Relaxed point defects in RaAl3 (Cmcm)

Each is one defect in a periodic cell, named by the atoms that it adds and removes. Nearby atoms may have rearranged, and its site needn't be the most stable one. Unless it was free, the lattice is the bulk crystal's, which may come from another functional.

One interstitial H atom (Al12HRa4, net moment 0.9 μB), relaxed in r2SCAN with the lattice free:
17
Lattice="4.8493 0.0055 0 7.263 -9.6603 -4.7166 14.526 -19.3207 -18.8669" pbc="T T T"
Ra 21.676 -26.808 -22.321
Al 21.643 -24.064 -19.991
Al 16.786 -19.919 -17.682
Al 21.662 -22.644 -17.619
Al 16.952 -18.556 -15.275
H 18.654 -18.555 -15.275
Al 11.944 -15.786 -15.275
Ra 14.413 -17.147 -12.945
Al 11.979 -14.405 -12.879
Al 14.392 -14.413 -10.558
Ra 11.988 -11.611 -10.558
Al 14.399 -12.983 -8.213
Al 9.523 -10.258 -8.15
Al 9.538 -8.95 -5.841
Al 4.708 -6.203 -5.841
Al 4.716 -4.745 -3.52
Ra 4.705 -2.079 -1.124
